Relaxed structures from a DFT study of CH3CCHC(CH3)O adsorbed on Si-terminated CoSi2(111)

They can include metastable forms and reference structures, such as a clean host or a free molecule. Learned potentials proposed many of the starting structures, and made any amorphous part.

A slab (C5Co36H7OSi72), relaxed in rev-vdW-DF2 with the first 54 atoms held:
121
Lattice="11.3475 0 0 -5.6737 9.8272 0 0 0 27.5" pbc="T T F"
Si 0 2.184 6
Si 3.783 2.184 6
Si 7.565 2.184 6
Si -1.891 5.46 6
Si 1.891 5.46 6
Si 5.674 5.46 6
Si -3.782 8.735 6
Si 0 8.735 6
Si 3.783 8.735 6
Co 1.891 1.092 6.772
Co 5.674 1.092 6.772
Co 9.456 1.092 6.772
Co 0 4.368 6.772
Co 3.783 4.368 6.772
Co 7.565 4.368 6.772
Co -1.891 7.643 6.772
Co 1.891 7.643 6.772
Co 5.674 7.643 6.772
Si 0 0 7.544
Si 3.783 0 7.544
Si 7.565 0 7.544
Si -1.891 3.276 7.544
Si 1.891 3.276 7.544
Si 5.674 3.276 7.544
Si -3.783 6.552 7.544
Si 0 6.552 7.544
Si 3.783 6.552 7.544
Si 1.891 1.092 9.088
Si 5.674 1.092 9.088
Si 9.456 1.092 9.088
Si 0 4.368 9.088
Si 3.783 4.368 9.088
Si 7.565 4.368 9.088
Si -1.891 7.643 9.088
Si 1.891 7.643 9.088
Si 5.674 7.643 9.088
Co 0 0 9.861
Co 3.783 0 9.861
Co 7.565 0 9.861
Co -1.891 3.276 9.861
Co 1.891 3.276 9.861
Co 5.674 3.276 9.861
Co -3.783 6.552 9.861
Co 0 6.552 9.861
Co 3.783 6.552 9.861
Si 0 2.184 10.633
Si 3.783 2.184 10.633
Si 7.565 2.184 10.633
Si -1.891 5.46 10.633
Si 1.891 5.46 10.633
Si 5.674 5.46 10.633
Si -3.782 8.735 10.633
Si 0 8.735 10.633
Si 3.783 8.735 10.633
Si 1.919 3.245 12.186
Si -1.853 3.25 12.192
Si 5.694 3.251 12.193
Si 0.023 6.528 12.188
Si 3.81 6.534 12.187
Si -3.753 6.556 12.192
Si -5.638 9.809 12.196
Si -1.867 9.811 12.18
Si 1.917 9.809 12.189
Co 7.596 2.17 12.936
Co -1.875 5.44 12.925
Co 1.913 5.438 12.938
Co 5.705 5.449 12.931
Co 0.024 8.711 12.933
Co 3.803 8.719 12.936
Co 0.034 2.156 12.952
Co 3.798 2.154 12.971
Co -3.752 8.741 12.968
Si 5.695 1.072 13.68
Si 9.481 1.078 13.708
Si 0.02 4.35 13.682
Si 3.802 4.353 13.654
Si 7.584 4.354 13.703
Si -1.871 7.629 13.697
Si 1.911 7.623 13.695
Si 5.698 7.637 13.697
Si 1.91 1.09 13.793
Si 7.584 2.172 15.248
Si -1.892 5.452 15.232
Si 5.705 5.461 15.242
Si 0.038 8.7 15.234
Si 3.793 8.723 15.246
Si 0.039 2.163 15.282
Si 3.779 2.151 15.304
Si 1.895 5.441 15.265
Si -3.745 8.77 15.29
Co 3.808 4.367 15.909
Co 5.695 1.058 15.959
Co 9.468 1.088 16.013
Co -0.011 4.354 15.961
Co 7.573 4.353 16.014
Co -1.874 7.64 15.992
Co 1.908 7.626 16.002
Co 5.702 7.647 15.993
Co 1.894 1.12 16.213
Si 5.667 3.255 16.642
Si 3.809 6.547 16.645
Si -1.888 3.28 16.678
Si -3.766 6.536 16.657
Si -0.001 6.528 16.656
Si 1.904 9.82 16.668
Si 5.637 9.813 16.659
Si 1.852 3.336 16.787
Si -1.808 9.779 16.767
C 2.808 0.739 18.11
O 2.064 3.637 18.436
H -3.958 8.707 18.571
C 3.495 1.79 18.909
C 3.119 3.071 19.107
C -3.605 9.628 19.06
H 1.199 0.317 19.502
H 4.325 1.441 19.536
H 4.178 4.886 19.494
H -2.946 9.333 19.898
C 3.774 4.023 20.05
H 4.588 3.54 20.605
H 3.033 4.418 20.763

A slab (C5Co36H7OSi72), relaxed in rev-vdW-DF2 with the first 54 atoms held:
121
Lattice="11.3475 0 0 -5.6737 9.8272 0 0 0 27.5" pbc="T T F"
Si 0 2.184 6
Si 3.783 2.184 6
Si 7.565 2.184 6
Si -1.891 5.46 6
Si 1.891 5.46 6
Si 5.674 5.46 6
Si -3.782 8.735 6
Si 0 8.735 6
Si 3.783 8.735 6
Co 1.891 1.092 6.772
Co 5.674 1.092 6.772
Co 9.456 1.092 6.772
Co 0 4.368 6.772
Co 3.783 4.368 6.772
Co 7.565 4.368 6.772
Co -1.891 7.643 6.772
Co 1.891 7.643 6.772
Co 5.674 7.643 6.772
Si 0 0 7.544
Si 3.783 0 7.544
Si 7.565 0 7.544
Si -1.891 3.276 7.544
Si 1.891 3.276 7.544
Si 5.674 3.276 7.544
Si -3.783 6.552 7.544
Si 0 6.552 7.544
Si 3.783 6.552 7.544
Si 1.891 1.092 9.088
Si 5.674 1.092 9.088
Si 9.456 1.092 9.088
Si 0 4.368 9.088
Si 3.783 4.368 9.088
Si 7.565 4.368 9.088
Si -1.891 7.643 9.088
Si 1.891 7.643 9.088
Si 5.674 7.643 9.088
Co 0 0 9.861
Co 3.783 0 9.861
Co 7.565 0 9.861
Co -1.891 3.276 9.861
Co 1.891 3.276 9.861
Co 5.674 3.276 9.861
Co -3.783 6.552 9.861
Co 0 6.552 9.861
Co 3.783 6.552 9.861
Si 0 2.184 10.633
Si 3.783 2.184 10.633
Si 7.565 2.184 10.633
Si -1.891 5.46 10.633
Si 1.891 5.46 10.633
Si 5.674 5.46 10.633
Si -3.782 8.735 10.633
Si 0 8.735 10.633
Si 3.783 8.735 10.633
Si -1.861 3.253 12.19
Si 1.904 3.256 12.196
Si 5.709 3.255 12.188
Si -3.751 6.528 12.19
Si 0.022 6.528 12.19
Si 3.801 6.548 12.196
Si -5.649 9.822 12.183
Si -1.87 9.81 12.182
Si 1.924 9.807 12.19
Co 3.81 2.171 12.923
Co 7.598 2.157 12.936
Co 1.905 5.442 12.949
Co 5.695 5.444 12.924
Co -3.76 8.714 12.931
Co 0.016 8.717 12.923
Co 0.012 2.172 12.98
Co -1.861 5.432 12.953
Co 3.813 8.738 12.962
Si 1.911 1.076 13.683
Si 5.691 1.075 13.688
Si 7.584 4.348 13.693
Si 3.8 4.354 13.695
Si -1.872 7.624 13.704
Si 1.91 7.637 13.695
Si 5.694 7.631 13.699
Si 9.472 1.085 13.783
Si 0.021 4.355 13.756
Si 7.553 2.146 15.233
Si 3.802 2.172 15.225
Si 5.685 5.453 15.228
Si -3.738 8.707 15.232
Si 0.004 8.729 15.224
Si -0.01 2.161 15.294
Si -1.886 5.437 15.26
Si 1.891 5.45 15.265
Si 3.825 8.771 15.282
Co 1.899 1.066 15.967
Co 5.666 1.083 15.998
Co 7.561 4.348 15.989
Co 3.8 4.363 15.999
Co -1.877 7.617 16.019
Co 5.697 7.644 15.998
Co 1.925 7.651 15.987
Co 0.023 4.385 16.084
Co 9.441 1.122 16.205
Si 1.963 3.233 16.631
Si 3.806 6.545 16.645
Si 1.834 9.812 16.649
Si 5.672 3.271 16.682
Si 9.338 3.258 16.721
Si 7.558 6.532 16.665
Si 0.044 6.634 16.672
Si -1.887 9.82 16.68
Si -5.607 9.787 16.773
O -1.027 3.873 17.986
C 10.326 0.752 18.112
H 3.597 8.691 18.527
C -0.332 1.769 18.933
C -0.313 3.118 18.905
C 3.924 9.608 19.039
H 1.121 4.66 19.335
H 8.708 0.264 19.481
H 0.237 1.345 19.771
C 0.422 3.992 19.867
H 4.581 9.308 19.875
H -0.286 4.636 20.414
H 0.991 3.39 20.585

A slab (C5Co36H7OSi72), relaxed in rev-vdW-DF2 with the first 54 atoms held:
121
Lattice="11.3475 0 0 -5.6737 9.8272 0 0 0 27.5" pbc="T T F"
Si 0 2.184 6
Si 3.783 2.184 6
Si 7.565 2.184 6
Si -1.891 5.46 6
Si 1.891 5.46 6
Si 5.674 5.46 6
Si -3.782 8.735 6
Si 0 8.735 6
Si 3.783 8.735 6
Co 1.891 1.092 6.772
Co 5.674 1.092 6.772
Co 9.456 1.092 6.772
Co 0 4.368 6.772
Co 3.783 4.368 6.772
Co 7.565 4.368 6.772
Co -1.891 7.643 6.772
Co 1.891 7.643 6.772
Co 5.674 7.643 6.772
Si 0 0 7.544
Si 3.783 0 7.544
Si 7.565 0 7.544
Si -1.891 3.276 7.544
Si 1.891 3.276 7.544
Si 5.674 3.276 7.544
Si -3.783 6.552 7.544
Si 0 6.552 7.544
Si 3.783 6.552 7.544
Si 1.891 1.092 9.088
Si 5.674 1.092 9.088
Si 9.456 1.092 9.088
Si 0 4.368 9.088
Si 3.783 4.368 9.088
Si 7.565 4.368 9.088
Si -1.891 7.643 9.088
Si 1.891 7.643 9.088
Si 5.674 7.643 9.088
Co 0 0 9.861
Co 3.783 0 9.861
Co 7.565 0 9.861
Co -1.891 3.276 9.861
Co 1.891 3.276 9.861
Co 5.674 3.276 9.861
Co -3.783 6.552 9.861
Co 0 6.552 9.861
Co 3.783 6.552 9.861
Si 0 2.184 10.633
Si 3.783 2.184 10.633
Si 7.565 2.184 10.633
Si -1.891 5.46 10.633
Si 1.891 5.46 10.633
Si 5.674 5.46 10.633
Si -3.782 8.735 10.633
Si 0 8.735 10.633
Si 3.783 8.735 10.633
Si 3.806 0 12.188
Si -1.856 3.254 12.189
Si 1.92 3.255 12.182
Si 5.692 3.259 12.192
Si -3.774 6.547 12.194
Si 0.031 6.521 12.19
Si 3.805 6.524 12.192
Si -5.642 9.814 12.19
Si 1.921 9.814 12.183
Co 7.596 2.173 12.928
Co -1.883 5.442 12.918
Co 0.029 8.716 12.916
Co 3.808 8.72 12.925
Co 0.034 2.162 12.952
Co 3.798 2.183 12.972
Co 1.922 5.426 12.963
Co 5.686 5.439 12.953
Co -3.76 8.74 12.956
Si 5.693 1.077 13.678
Si 9.475 1.076 13.699
Si 0.011 4.354 13.686
Si 7.576 4.353 13.714
Si -1.872 7.634 13.676
Si 1.917 7.623 13.688
Si 5.691 7.631 13.709
Si 1.91 1.091 13.764
Si 3.801 4.357 13.781
Si 7.586 2.172 15.235
Si -1.897 5.447 15.22
Si 0.067 8.699 15.209
Si 3.804 8.732 15.231
Si 0.003 2.158 15.255
Si 3.79 2.197 15.275
Si 1.916 5.426 15.284
Si 5.667 5.435 15.274
Si -3.756 8.748 15.265
Co 5.68 1.07 15.964
Co 9.464 1.085 16.008
Co -0.018 4.368 15.971
Co 7.569 4.361 16.028
Co -1.871 7.632 15.969
Co 1.928 7.622 15.993
Co 5.714 7.635 16.013
Co 1.889 1.127 16.108
Co 3.811 4.36 16.192
Si -0.004 6.558 16.638
Si -1.806 9.753 16.623
Si 5.731 3.227 16.694
Si 1.786 3.308 16.741
Si 9.449 3.277 16.678
Si -3.749 6.546 16.675
Si 3.826 6.602 16.668
Si 1.892 9.819 16.68
Si 5.621 9.791 16.671
O 2.929 0.608 17.941
C 2.866 3.728 18.175
H 1.929 5.682 18.552
C 3.621 1.366 18.881
C 3.594 2.72 18.94
C 2.49 4.895 19.074
H -0.522 9.746 19.293
H 3.391 5.353 19.519
C 4.383 0.503 19.831
H 4.161 3.123 19.789
H 1.859 4.534 19.907
H -1.966 9.606 20.315
H 4.88 1.106 20.6

A slab (C5Co36H7OSi72), relaxed in rev-vdW-DF2 with the first 54 atoms held:
121
Lattice="11.3475 0 0 -5.6737 9.8272 0 0 0 27.5" pbc="T T F"
Si 0 2.184 6
Si 3.783 2.184 6
Si 7.565 2.184 6
Si -1.891 5.46 6
Si 1.891 5.46 6
Si 5.674 5.46 6
Si -3.782 8.735 6
Si 0 8.735 6
Si 3.783 8.735 6
Co 1.891 1.092 6.772
Co 5.674 1.092 6.772
Co 9.456 1.092 6.772
Co 0 4.368 6.772
Co 3.783 4.368 6.772
Co 7.565 4.368 6.772
Co -1.891 7.643 6.772
Co 1.891 7.643 6.772
Co 5.674 7.643 6.772
Si 0 0 7.544
Si 3.783 0 7.544
Si 7.565 0 7.544
Si -1.891 3.276 7.544
Si 1.891 3.276 7.544
Si 5.674 3.276 7.544
Si -3.783 6.552 7.544
Si 0 6.552 7.544
Si 3.783 6.552 7.544
Si 1.891 1.092 9.088
Si 5.674 1.092 9.088
Si 9.456 1.092 9.088
Si 0 4.368 9.088
Si 3.783 4.368 9.088
Si 7.565 4.368 9.088
Si -1.891 7.643 9.088
Si 1.891 7.643 9.088
Si 5.674 7.643 9.088
Co 0 0 9.861
Co 3.783 0 9.861
Co 7.565 0 9.861
Co -1.891 3.276 9.861
Co 1.891 3.276 9.861
Co 5.674 3.276 9.861
Co -3.783 6.552 9.861
Co 0 6.552 9.861
Co 3.783 6.552 9.861
Si 0 2.184 10.633
Si 3.783 2.184 10.633
Si 7.565 2.184 10.633
Si -1.891 5.46 10.633
Si 1.891 5.46 10.633
Si 5.674 5.46 10.633
Si -3.782 8.735 10.633
Si 0 8.735 10.633
Si 3.783 8.735 10.633
Si -1.845 3.253 12.189
Si 1.922 3.256 12.195
Si 5.69 3.253 12.191
Si 0.027 6.542 12.187
Si 3.811 6.54 12.185
Si -3.755 6.554 12.193
Si -5.639 9.815 12.185
Si -1.874 9.818 12.182
Si 1.918 9.814 12.187
Co 7.597 2.175 12.92
Co -1.864 5.442 12.93
Co 5.697 5.444 12.931
Co 1.918 5.455 12.931
Co 0.022 8.727 12.946
Co 3.805 8.723 12.941
Co 0.043 2.163 12.958
Co 3.795 2.164 12.96
Co -3.759 8.741 12.983
Si 5.694 1.085 13.679
Si 9.484 1.08 13.681
Si 0.027 4.354 13.687
Si 3.799 4.355 13.697
Si 7.584 4.358 13.682
Si -1.871 7.634 13.671
Si 1.909 7.638 13.692
Si 5.693 7.637 13.675
Si 1.915 1.082 13.797
Si 7.587 2.186 15.221
Si -1.872 5.438 15.237
Si 5.694 5.437 15.237
Si 1.916 5.47 15.23
Si 3.778 2.15 15.29
Si 0.026 2.156 15.283
Si 0.014 8.739 15.274
Si 3.788 8.723 15.257
Si -3.759 8.777 15.329
Co -1.875 7.622 15.938
Co 5.684 7.627 15.947
Co 5.707 1.105 15.959
Co 9.469 1.085 15.965
Co 0.021 4.356 15.984
Co 3.804 4.361 16
Co 7.582 4.356 15.986
Co 1.902 7.638 15.998
Co 1.879 1.107 16.222
Si 7.577 0.012 16.646
Si 1.917 3.336 16.606
Si 9.457 3.27 16.647
Si 0.009 6.531 16.637
Si 7.572 6.532 16.614
Si 5.695 3.273 16.662
Si 3.795 6.542 16.659
Si 5.627 9.786 16.748
Si 3.848 0.008 16.756
C 1.446 0.803 18.332
O -5.46 9.801 18.392
C -1.949 9.538 18.604
H 0.267 2.614 18.7
C 2.514 0.054 19.07
C 1.104 2.054 19.143
H -0.554 7.95 19.063
H 1.977 2.72 19.247
C -0.871 8.933 19.449
H 0.029 9.571 19.45
H -3.433 9.659 20.115
H 0.792 1.739 20.155
H -1.204 8.805 20.489

A slab (C5Co36H7OSi72), relaxed in rev-vdW-DF2 with the first 54 atoms held:
121
Lattice="11.3475 0 0 -5.6737 9.8272 0 0 0 27.5" pbc="T T F"
Si 0 2.184 6
Si 3.783 2.184 6
Si 7.565 2.184 6
Si -1.891 5.46 6
Si 1.891 5.46 6
Si 5.674 5.46 6
Si -3.782 8.735 6
Si 0 8.735 6
Si 3.783 8.735 6
Co 1.891 1.092 6.772
Co 5.674 1.092 6.772
Co 9.456 1.092 6.772
Co 0 4.368 6.772
Co 3.783 4.368 6.772
Co 7.565 4.368 6.772
Co -1.891 7.643 6.772
Co 1.891 7.643 6.772
Co 5.674 7.643 6.772
Si 0 0 7.544
Si 3.783 0 7.544
Si 7.565 0 7.544
Si -1.891 3.276 7.544
Si 1.891 3.276 7.544
Si 5.674 3.276 7.544
Si -3.783 6.552 7.544
Si 0 6.552 7.544
Si 3.783 6.552 7.544
Si 1.891 1.092 9.088
Si 5.674 1.092 9.088
Si 9.456 1.092 9.088
Si 0 4.368 9.088
Si 3.783 4.368 9.088
Si 7.565 4.368 9.088
Si -1.891 7.643 9.088
Si 1.891 7.643 9.088
Si 5.674 7.643 9.088
Co 0 0 9.861
Co 3.783 0 9.861
Co 7.565 0 9.861
Co -1.891 3.276 9.861
Co 1.891 3.276 9.861
Co 5.674 3.276 9.861
Co -3.783 6.552 9.861
Co 0 6.552 9.861
Co 3.783 6.552 9.861
Si 0 2.184 10.633
Si 3.783 2.184 10.633
Si 7.565 2.184 10.633
Si -1.891 5.46 10.633
Si 1.891 5.46 10.633
Si 5.674 5.46 10.633
Si -3.782 8.735 10.633
Si 0 8.735 10.633
Si 3.783 8.735 10.633
Si -1.861 3.268 12.172
Si 1.922 3.265 12.187
Si 5.711 3.273 12.188
Si -3.748 6.519 12.199
Si 0.029 6.522 12.202
Si 3.809 6.522 12.196
Si -5.644 9.815 12.181
Si -1.858 9.812 12.187
Si 1.923 9.808 12.188
Co 3.824 2.182 12.923
Co 7.589 2.175 12.935
Co -3.753 8.711 12.931
Co 0.028 8.719 12.936
Co 3.811 8.706 12.936
Co 0.023 2.188 12.954
Co -1.861 5.432 12.975
Co 1.917 5.435 12.951
Co 5.695 5.446 12.952
Si 1.913 1.083 13.634
Si 9.48 1.077 13.634
Si 5.693 1.08 13.692
Si 3.8 4.356 13.737
Si 7.583 4.354 13.72
Si -1.869 7.623 13.704
Si 1.912 7.623 13.709
Si 5.697 7.637 13.713
Si 0.026 4.358 13.767
Si 3.833 2.188 15.228
Si 7.539 2.173 15.235
Si 0.027 8.725 15.245
Si 0.017 2.19 15.277
Si -1.859 5.407 15.305
Si 1.901 5.429 15.274
Si 5.694 5.447 15.27
Si -3.752 8.712 15.258
Si 3.809 8.718 15.26
Co 1.939 1.077 15.882
Co 9.439 1.081 15.88
Co 5.684 1.077 16.002
Co 7.595 4.338 16.029
Co -1.865 7.615 16.003
Co 1.925 7.621 16.015
Co 5.691 7.66 16.022
Co 3.791 4.358 16.067
Co 0.048 4.375 16.155
Si -1.889 9.816 16.647
Si 1.902 9.818 16.642
Si 0.024 0.059 16.72
Si 1.935 3.186 16.716
Si 5.688 3.263 16.706
Si 7.563 6.55 16.673
Si 0.031 6.596 16.656
Si 3.818 6.557 16.705
Si 9.443 3.172 16.781
C -0.685 3.713 18.086
O -0.042 0.553 18.364
H -1.908 5.472 18.579
C 0.369 2.917 18.757
C 0.619 1.574 18.952
C -1.177 4.795 19.043
H 2.45 0.533 19.298
H 0.966 3.537 19.441
H -0.336 5.401 19.424
C 1.699 1.105 19.873
H -1.665 4.326 19.916
H 2.198 1.935 20.388
H 1.275 0.412 20.617
